Relaxed structures: P6/mmm YSi2(10-11) on Pmc21 InGaN2(100) [wurtzite (11-20)]

3 cells of YSi2(10-11) on 2 of InGaN2(100), with [01-1-1] along [01-1]; the film is strained by +2.6% and −4.1% in the plane and +2.0% along its normal. The learned potential PET-MAD placed the film on the substrate, for up to three pairs of terminations. DFT then relaxed up to 6 Å on each side of the interface, with the rest of the substrate held and the rest of the film rigid, and the same atoms of each slab alone.

The interface (28 Ga, 28 In, 56 N, 30 Si and 15 Y atoms), relaxed in r2SCAN+rVV10:
157
Lattice="5.4497 5.8485 0 -5.4497 5.8485 0 0 0 50.4" pbc="T T F"
N 1.891 2.066 7.34
N -0.834 3.784 7.335
N 1.891 7.915 7.34
N -0.834 9.632 7.335
Ga 0.09 2.215 7.663
Ga -2.634 3.635 7.662
Ga 2.816 3.635 7.662
Ga 0.09 8.063 7.663
In -0.02 4.876 8.973
In -2.745 6.823 8.974
In 2.705 6.823 8.974
In -0.02 10.724 8.973
N -0.578 1.088 9.08
N -3.301 4.763 9.08
N 2.149 4.763 9.08
N -0.578 6.936 9.08
N -0.767 3.783 10.699
N -3.494 7.915 10.702
N 1.956 7.915 10.702
N -0.767 9.631 10.699
Ga 0.01 2.002 10.752
Ga -2.714 3.847 10.752
Ga 2.736 3.847 10.752
Ga 0.01 7.85 10.752
N -0.553 1.078 12.387
N -3.278 4.771 12.387
In 0.001 4.837 12.387
N 2.172 4.771 12.387
In -2.724 6.86 12.387
N -0.553 6.926 12.387
In 2.726 6.86 12.387
In 0.001 10.685 12.387
Ga 0.007 1.987 14.058
N -0.774 3.763 14.058
Ga -2.717 3.862 14.058
Ga 2.732 3.862 14.058
Ga 0.007 7.835 14.058
N -3.499 7.934 14.058
N 1.951 7.934 14.058
N -0.774 9.612 14.058
N -0.553 1.078 15.728
N -3.278 4.771 15.728
In 0.001 4.837 15.728
N 2.172 4.771 15.728
In -2.724 6.86 15.728
N -0.553 6.926 15.728
In 2.726 6.86 15.728
In 0.001 10.685 15.728
Ga 0.007 1.987 17.399
N -0.774 3.763 17.399
Ga -2.717 3.862 17.399
Ga 2.732 3.862 17.399
Ga 0.007 7.835 17.399
N -3.499 7.934 17.399
N 1.951 7.934 17.399
N -0.774 9.612 17.399
N -0.553 1.078 19.069
N -3.278 4.771 19.069
In 0.001 4.837 19.069
N 2.172 4.771 19.069
In -2.724 6.86 19.069
N -0.553 6.926 19.069
In 2.726 6.86 19.069
In 0.001 10.685 19.069
Ga 0.007 1.987 20.74
N -0.774 3.763 20.74
Ga -2.717 3.862 20.74
Ga 2.732 3.862 20.74
Ga 0.007 7.835 20.74
N -3.499 7.934 20.74
N 1.951 7.934 20.74
N -0.774 9.612 20.74
N -0.553 1.078 22.41
N -3.278 4.771 22.41
In 0.001 4.837 22.41
N 2.172 4.771 22.41
In -2.724 6.86 22.41
N -0.553 6.926 22.41
In 2.726 6.86 22.41
In 0.001 10.685 22.41
Ga 0.007 1.987 24.081
N -0.774 3.763 24.081
Ga -2.717 3.862 24.081
Ga 2.732 3.862 24.081
Ga 0.007 7.835 24.081
N -3.499 7.934 24.081
N 1.951 7.934 24.081
N -0.774 9.612 24.081
N -0.576 1.073 25.734
N -3.292 4.762 25.734
N 2.16 4.805 25.687
In -0.007 4.858 25.748
In -2.711 6.836 25.743
N -0.543 6.947 25.773
In 2.706 6.891 25.776
In -0.007 10.682 25.767
Ga 2.736 3.848 27.261
Ga -0.011 1.999 27.377
N 1.934 2.089 27.359
N -0.801 3.776 27.396
Ga -2.738 3.884 27.392
Ga -0.035 7.821 27.504
N 1.923 7.951 27.492
N -0.771 9.625 27.461
N 2.114 4.766 28.86
N -3.314 4.878 29.008
N -0.538 1.202 29.076
In 2.692 6.875 29.142
In -0.113 4.768 29.159
N -0.595 6.904 29.17
In -2.84 7.115 29.215
In -0.093 10.693 29.236
Si 2.704 3.796 30.21
Si -2.652 4.471 30.597
Y -0.338 2.194 31.105
Y -0.52 6.846 31.467
Si 2.453 6.657 31.695
Si -3.5 6.273 32.085
Si 1.703 4.47 32.248
Si 1.773 8.848 32.228
Y -0.765 10.508 32.23
Si 0.303 0.81 33.899
Si -0.027 4.609 33.879
Si 0.127 8.521 34.078
Y 2.477 2.68 34.576
Y 2.442 6.585 34.627
Y -3.038 4.627 34.664
Si -0.65 2.654 34.977
Si -0.661 6.544 35.018
Si -0.594 10.557 35.045
Si -2.225 2.684 36.765
Si 3.224 4.634 36.765
Si -2.225 6.583 36.765
Y 0.082 0.735 37.235
Y 0.082 4.634 37.235
Y 0.082 8.533 37.235
Si 2.39 2.685 37.705
Si -3.06 4.634 37.705
Si 2.39 6.584 37.705
Si 0.752 2.688 39.424
Si 0.752 6.587 39.424
Si 0.752 10.486 39.424
Y -2.416 2.688 39.914
Y 3.034 4.638 39.914
Y -2.416 6.587 39.914
Si -0.195 0.737 40.314
Si -0.195 4.636 40.314
Si -0.195 8.535 40.314
Si -1.471 4.638 42.346
Si 3.979 6.588 42.346
Si -1.471 8.537 42.346
Y 0.813 2.689 42.357
Y 0.814 6.588 42.357
Y 0.813 10.487 42.357
Si 2.909 4.639 43.103
Si -2.54 6.588 43.103
Si 2.909 8.538 43.103

The strained slab of P6/mmm YSi2(10-11) alone (30 Si and 15 Y atoms), relaxed in r2SCAN+rVV10:
45
Lattice="5.4497 5.8485 0 -5.4497 5.8485 0 0 0 25.6" pbc="T T F"
Si 2.492 2.703 6.93
Si -2.958 4.653 6.929
Si 2.491 6.602 6.93
Y -0.819 2.704 7.638
Si 1.428 4.653 7.631
Si -4.022 6.602 7.632
Y -0.819 6.603 7.638
Si 1.428 8.552 7.633
Y -0.819 10.502 7.638
Si 0.206 0.756 9.72
Si 0.206 4.655 9.72
Si 0.205 8.554 9.72
Y 2.436 2.705 10.132
Y -3.014 4.655 10.132
Y 2.435 6.604 10.132
Si -0.751 2.705 10.528
Si -0.751 6.604 10.528
Si -0.751 10.503 10.528
Si -2.268 2.709 12.324
Si 3.181 4.658 12.324
Si -2.268 6.608 12.324
Y 0.039 0.759 12.793
Y 0.039 4.658 12.793
Y 0.04 8.557 12.793
Si 2.347 2.709 13.264
Si -3.102 4.659 13.264
Si 2.347 6.608 13.264
Si 0.709 2.712 14.982
Si 0.709 6.611 14.982
Si 0.709 10.51 14.982
Y -2.459 2.712 15.472
Y 2.991 4.662 15.472
Y -2.459 6.611 15.472
Si -0.238 0.761 15.872
Si -0.238 4.66 15.872
Si -0.238 8.559 15.872
Y 0.771 2.713 17.915
Si -1.514 4.662 17.905
Y 0.771 6.612 17.915
Si 3.936 6.612 17.905
Si -1.513 8.561 17.905
Y 0.771 10.511 17.915
Si 2.867 4.663 18.662
Si -2.583 6.612 18.662
Si 2.867 8.562 18.662

The interface (28 Ga, 28 In, 56 N, 30 Si and 15 Y atoms), relaxed in r2SCAN+rVV10:
157
Lattice="5.4497 5.8485 0 -5.4497 5.8485 0 0 0 50.4" pbc="T T F"
N -0.559 1.085 7.503
N -3.285 4.765 7.504
N 2.165 4.765 7.504
N -0.559 6.934 7.503
In 0.112 4.96 7.609
In -2.61 6.738 7.612
In 2.839 6.738 7.612
In 0.112 10.808 7.609
Ga 0.002 1.978 9.121
N 1.946 2.096 9.113
N -0.779 3.754 9.111
Ga -2.723 3.872 9.121
Ga 2.727 3.872 9.121
Ga 0.002 7.827 9.121
N 1.946 7.945 9.113
N -0.779 9.603 9.111
N -0.546 1.08 10.82
N -3.271 4.769 10.821
In 0.004 4.834 10.82
N 2.178 4.769 10.821
In -2.72 6.862 10.82
N -0.546 6.928 10.82
In 2.729 6.862 10.82
In 0.004 10.683 10.82
Ga 0.007 1.987 12.48
N -0.774 3.763 12.48
Ga -2.717 3.862 12.48
Ga 2.732 3.862 12.48
Ga 0.007 7.835 12.48
N -3.499 7.934 12.48
N 1.951 7.934 12.48
N -0.774 9.612 12.48
N -0.553 1.078 14.151
N -3.278 4.771 14.151
In 0.001 4.837 14.151
N 2.172 4.771 14.151
In -2.724 6.86 14.151
N -0.553 6.926 14.151
In 2.726 6.86 14.151
In 0.001 10.685 14.151
Ga 0.007 1.987 15.822
N -0.774 3.763 15.822
Ga -2.717 3.862 15.822
Ga 2.732 3.862 15.822
Ga 0.007 7.835 15.822
N -3.499 7.934 15.822
N 1.951 7.934 15.822
N -0.774 9.612 15.822
N -0.553 1.078 17.492
N -3.278 4.771 17.492
In 0.001 4.837 17.492
N 2.172 4.771 17.492
In -2.724 6.86 17.492
N -0.553 6.926 17.492
In 2.726 6.86 17.492
In 0.001 10.685 17.492
Ga 0.007 1.987 19.163
N -0.774 3.763 19.163
Ga -2.717 3.862 19.163
Ga 2.732 3.862 19.163
Ga 0.007 7.835 19.163
N -3.499 7.934 19.163
N 1.951 7.934 19.163
N -0.774 9.612 19.163
N -0.553 1.078 20.833
N -3.278 4.771 20.833
In 0.001 4.837 20.833
N 2.172 4.771 20.833
In -2.724 6.86 20.833
N -0.553 6.926 20.833
In 2.726 6.86 20.833
In 0.001 10.685 20.833
Ga 0.007 1.987 22.504
N -0.774 3.763 22.504
Ga -2.717 3.862 22.504
Ga 2.732 3.862 22.504
Ga 0.007 7.835 22.504
N -3.499 7.934 22.504
N 1.951 7.934 22.504
N -0.774 9.612 22.504
N -0.553 1.078 24.174
N -3.278 4.771 24.174
In 0.001 4.837 24.174
N 2.172 4.771 24.174
In -2.724 6.86 24.174
N -0.553 6.926 24.174
In 2.726 6.86 24.174
In 0.001 10.685 24.174
Ga 0.015 1.977 25.826
N -0.782 3.745 25.838
Ga -2.727 3.852 25.804
Ga 2.758 3.862 25.815
Ga 0.031 7.851 25.811
N -3.488 7.944 25.86
N 1.973 7.915 25.889
N -0.75 9.625 25.881
N -3.346 4.86 27.378
In 0.058 4.854 27.44
N -0.543 6.894 27.433
N -0.567 1.078 27.488
N 2.199 4.795 27.452
In -2.717 6.92 27.578
In 2.736 6.893 27.647
In -0.064 10.681 27.625
Ga -2.76 3.985 28.948
Ga 0.145 7.739 29.024
Ga -0.021 1.981 29.122
N -0.771 3.837 29.111
Ga 2.532 3.889 29.17
N -0.871 9.393 29.177
N -3.554 7.862 29.284
N 2.001 8.099 29.295
Si -0.99 4.669 30.658
Si -1.15 9.18 30.905
Si 4.448 6.915 31.197
Si -0.355 6.84 31.381
Y -3.382 7.046 31.428
Y 2.125 8.762 31.663
Y 2.184 5.046 31.934
Si -0.132 10.828 32.167
Si -0.287 3.112 32.252
Si 0.832 6.978 33.51
Si -4 4.964 33.91
Si 1.379 3.122 33.965
Y -0.928 1.115 34.44
Y -1.009 4.979 34.493
Y -0.984 9.006 34.512
Si 2.088 8.706 34.748
Si 2.052 5.232 34.798
Si -3.253 6.983 34.773
Si -1.778 3.104 36.592
Si 3.671 5.054 36.592
Si -1.778 7.003 36.592
Y 1.364 3.104 37.061
Y -4.086 5.054 37.061
Y 1.364 7.003 37.061
Si -0.944 1.155 37.532
Si -0.944 5.054 37.532
Si -0.944 8.953 37.532
Si 0.694 1.158 39.25
Si 0.694 5.057 39.25
Si 0.694 8.956 39.25
Y -1.588 3.108 39.74
Y 3.862 5.058 39.74
Y -1.588 7.007 39.74
Si 1.641 3.106 40.14
Si -3.809 5.056 40.14
Si 1.641 7.005 40.14
Y 0.632 1.16 42.183
Si -2.533 5.058 42.173
Y 0.632 5.059 42.183
Si 2.917 7.008 42.173
Si -2.533 8.957 42.173
Y 0.632 8.957 42.183
Si -1.464 3.109 42.93
Si 3.986 5.058 42.93
Si -1.464 7.008 42.93
